Relaxed structures from a DFT study of gaseous AgO; name: silver monoxide

They can include metastable forms and fragments. An ion may have rearranged or come apart. Learned potentials proposed many of the starting structures.

The neutral form of AgO (1 Ag and 1 O atoms, doublet), relaxed in ωB97X-D3(BJ):
2
pbc="F F F"
Ag 0.54 0.834 0.143
O -0.54 -0.834 -0.143

The cation of AgO (1 Ag and 1 O atoms, charge +1, triplet), relaxed in ωB97X-D3(BJ):
2
pbc="F F F"
Ag 0.63 0.972 0.166
O -0.63 -0.972 -0.166

The anion of AgO (1 Ag and 1 O atoms, charge -1, triplet), relaxed in ωB97X-D3(BJ):
2
pbc="F F F"
Ag 0.57 0.88 0.15
O -0.57 -0.88 -0.15
